Relaxed structures: I4/mmm Ca2ZnN2(001) on Fm-3m MgS(100)

5 cells of Ca2ZnN2(001) on 5 of MgS(100), with [210] along [01-3]; the film is strained by +2.8% and +2.8% in the plane and −0.9% along its normal. The learned potential PET-MAD placed the film on the substrate, for up to three pairs of terminations. DFT then relaxed up to 6 Å on each side of the interface, with the rest of the substrate held and the rest of the film rigid, and the same atoms of each slab alone.

The interface (40 Ca, 35 Mg, 40 N, 35 S and 20 Zn atoms), relaxed in r2SCAN+rVV10:
170
Lattice="3.6629 7.3259 0 -7.3259 3.6629 0 0 0 56" pbc="T T F"
S -1.833 1.828 7.347
S -5.496 5.491 7.347
S -1.833 5.491 7.347
S 1.83 5.491 7.347
S -1.833 9.153 7.347
Mg -3.666 3.662 7.531
Mg -0.003 3.662 7.531
Mg -3.666 7.325 7.531
Mg -0.003 7.325 7.531
Mg 3.66 7.325 7.531
Mg -1.832 1.831 9.959
S -3.664 3.66 10.039
S -0.001 3.66 10.039
Mg -5.495 5.494 9.959
Mg -1.832 5.494 9.959
Mg 1.831 5.494 9.959
S -3.664 7.323 10.039
S -0.001 7.323 10.039
Mg -1.832 9.156 9.959
S -3.664 10.986 10.039
Mg 0 0 12.602
S -1.832 1.831 12.602
Mg -3.663 3.663 12.602
Mg 0 3.663 12.602
S -5.494 5.494 12.602
S -1.832 5.494 12.602
S 1.831 5.494 12.602
Mg -3.663 7.326 12.602
Mg 0 7.326 12.602
S -1.832 9.157 12.602
S 0 0 15.193
Mg -1.832 1.831 15.193
S -3.663 3.663 15.193
S 0 3.663 15.193
Mg -5.494 5.494 15.193
Mg -1.832 5.494 15.193
Mg 1.831 5.494 15.193
S -3.663 7.326 15.193
S 0 7.326 15.193
Mg -1.832 9.157 15.193
Mg 0 0 17.783
S -1.832 1.831 17.783
Mg -3.663 3.663 17.783
Mg 0 3.663 17.783
S -5.494 5.494 17.783
S -1.832 5.494 17.783
S 1.831 5.494 17.783
Mg -3.663 7.326 17.783
Mg 0 7.326 17.783
S -1.832 9.157 17.783
S -3.661 3.661 20.328
Mg -1.88 1.887 20.435
S 0.023 3.657 20.367
Mg -5.442 5.435 20.441
Mg -1.889 5.443 20.437
Mg 1.834 5.492 20.357
S -3.657 7.347 20.369
S -0.004 7.302 20.366
S 3.641 7.329 20.368
Mg -1.774 9.207 20.439
Mg -0.038 0.023 22.815
Mg 0.045 3.637 22.811
Mg -0.024 7.279 22.808
Mg -3.638 7.362 22.818
S -1.821 1.856 23.099
S -5.499 5.46 23.099
S -1.86 5.5 23.101
S 1.834 5.491 23.076
S -1.8 9.147 23.099
Mg -3.648 3.638 23.884
Ca -1.033 3.139 26.036
N -3.637 3.62 25.964
Ca -6.232 4.071 26.04
Ca 1.854 5.446 26.025
Ca -3.162 6.216 26.035
Ca -0.431 8.343 26.042
N -0.702 5.848 26.308
N -5.867 6.544 26.311
N 2.257 8.011 26.306
N -2.898 8.712 26.308
Zn -3.633 3.617 27.85
Zn -0.677 5.811 28.116
Zn -5.834 6.563 28.118
Zn 2.236 7.98 28.115
Zn -2.923 8.731 28.117
N -3.629 3.606 29.676
N -0.7 5.798 29.932
N -5.822 6.534 29.934
N 2.228 8.002 29.93
N -2.895 8.738 29.932
Ca -1.049 3.239 30.079
Ca -6.208 3.974 30.08
Ca 1.865 5.437 30.107
Ca -3.262 6.185 30.08
Ca -0.334 8.352 30.079
Ca -3.629 3.606 32.24
Ca -0.698 5.803 32.24
Ca -5.826 6.536 32.24
Ca 2.232 8.001 32.24
Ca -2.896 8.734 32.24
N -1.065 3.238 32.44
N -6.194 3.971 32.44
N 1.865 5.436 32.44
N -3.263 6.168 32.44
N -0.333 8.366 32.44
Zn -1.065 3.239 34.264
Zn -6.193 3.971 34.264
Zn 1.865 5.437 34.264
Zn -3.263 6.169 34.264
Zn -0.332 8.367 34.264
N -1.065 3.239 36.089
N -6.193 3.972 36.089
N 1.866 5.437 36.089
N -3.263 6.17 36.089
N -0.332 8.367 36.089
Ca -3.628 3.606 36.289
Ca -0.698 5.804 36.289
Ca -5.826 6.537 36.289
Ca 2.233 8.002 36.289
Ca -2.896 8.734 36.289
Ca -1.064 3.24 38.448
Ca -6.193 3.972 38.448
Ca 1.866 5.437 38.448
Ca -3.262 6.17 38.448
Ca -0.332 8.368 38.448
N -3.63 3.604 38.648
N -0.699 5.802 38.648
N -5.827 6.535 38.648
N 2.231 8 38.648
N -2.897 8.733 38.648
Zn -3.629 3.605 40.473
Zn -0.699 5.803 40.473
Zn -5.827 6.535 40.473
Zn 2.232 8.001 40.473
Zn -2.896 8.733 40.473
N -3.629 3.606 42.297
N -0.698 5.803 42.297
N -5.827 6.536 42.297
N 2.232 8.001 42.297
N -2.896 8.734 42.297
Ca -1.064 3.24 42.497
Ca -6.192 3.973 42.497
Ca 1.866 5.438 42.497
Ca -3.262 6.17 42.497
Ca -0.331 8.368 42.497
Ca -3.628 3.606 44.634
Ca -0.698 5.803 44.634
Ca -5.826 6.536 44.634
Ca 2.232 8.001 44.634
Ca -2.896 8.734 44.634
N -1.062 3.236 44.828
N -6.19 3.969 44.828
N 1.869 5.434 44.828
N -3.259 6.166 44.828
N -0.329 8.364 44.828
Zn -1.059 3.241 46.648
Zn -6.187 3.973 46.648
Zn 1.871 5.439 46.648
Zn -3.257 6.171 46.648
Zn -0.326 8.369 46.648
N -1.058 3.242 48.474
N -6.187 3.975 48.474
N 1.872 5.44 48.474
N -3.256 6.172 48.474
N -0.326 8.37 48.474
Ca -3.619 3.608 48.683
Ca -0.689 5.806 48.683
Ca -5.817 6.539 48.683
Ca 2.242 8.004 48.683
Ca -2.886 8.737 48.683

The strained slab of I4/mmm Ca2ZnN2(001) alone (40 Ca, 40 N and 20 Zn atoms), relaxed in r2SCAN+rVV10:
100
Lattice="3.6629 7.3259 0 -7.3259 3.6629 0 0 0 35.84" pbc="T T F"
Ca -1.05 3.222 6.62
Ca -6.178 3.955 6.621
Ca 1.881 5.42 6.621
Ca -3.247 6.152 6.621
Ca -0.318 8.35 6.621
N -3.62 3.595 6.802
N -0.689 5.792 6.802
N -5.817 6.524 6.802
N 2.241 7.99 6.802
N -2.887 8.722 6.802
Zn -3.616 3.586 8.627
Zn -0.686 5.783 8.627
Zn -5.814 6.516 8.626
Zn 2.245 7.981 8.626
Zn -2.883 8.714 8.626
N -3.614 3.579 10.445
N -0.684 5.776 10.445
N -5.812 6.509 10.445
N 2.246 7.974 10.445
N -2.882 8.707 10.445
Ca -1.051 3.215 10.648
Ca -6.179 3.947 10.648
Ca 1.88 5.413 10.648
Ca -3.249 6.145 10.648
Ca -0.318 8.343 10.648
Ca -3.615 3.58 12.793
Ca -0.684 5.778 12.793
Ca -5.812 6.511 12.793
Ca 2.246 7.976 12.793
Ca -2.882 8.709 12.793
N -1.052 3.213 12.993
N -6.18 3.945 12.993
N 1.879 5.411 12.993
N -3.249 6.143 12.993
N -0.319 8.341 12.993
Zn -1.051 3.213 14.817
Zn -6.179 3.946 14.817
Zn 1.879 5.411 14.817
Zn -3.249 6.144 14.817
Zn -0.318 8.342 14.817
N -1.051 3.214 16.641
N -6.179 3.947 16.641
N 1.879 5.412 16.641
N -3.249 6.144 16.641
N -0.318 8.342 16.641
Ca -3.614 3.581 16.841
Ca -0.684 5.779 16.841
Ca -5.812 6.511 16.841
Ca 2.246 7.976 16.841
Ca -2.882 8.709 16.841
Ca -1.051 3.214 19.001
Ca -6.179 3.947 19.001
Ca 1.88 5.412 19.001
Ca -3.248 6.144 19.001
Ca -0.318 8.342 19.001
N -3.616 3.579 19.201
N -0.685 5.777 19.201
N -5.813 6.51 19.201
N 2.245 7.975 19.201
N -2.883 8.707 19.201
Zn -3.615 3.58 21.025
Zn -0.685 5.778 21.025
Zn -5.813 6.51 21.025
Zn 2.246 7.975 21.025
Zn -2.883 8.708 21.025
N -3.615 3.58 22.85
N -0.685 5.778 22.85
N -5.813 6.511 22.85
N 2.246 7.976 22.85
N -2.882 8.709 22.85
Ca -1.05 3.215 23.05
Ca -6.178 3.947 23.05
Ca 1.88 5.412 23.05
Ca -3.248 6.145 23.05
Ca -0.318 8.343 23.05
Ca -3.615 3.58 25.187
Ca -0.684 5.778 25.187
Ca -5.812 6.51 25.187
Ca 2.246 7.976 25.187
Ca -2.882 8.708 25.187
N -1.048 3.211 25.381
N -6.176 3.943 25.381
N 1.883 5.408 25.381
N -3.245 6.141 25.381
N -0.315 8.339 25.381
Zn -1.045 3.215 27.201
Zn -6.173 3.948 27.201
Zn 1.885 5.413 27.201
Zn -3.243 6.146 27.201
Zn -0.313 8.344 27.201
N -1.045 3.217 29.026
N -6.173 3.949 29.026
N 1.886 5.415 29.026
N -3.242 6.147 29.026
N -0.312 8.345 29.026
Ca -3.605 3.583 29.236
Ca -0.675 5.781 29.236
Ca -5.803 6.513 29.236
Ca 2.256 7.979 29.236
Ca -2.872 8.711 29.236
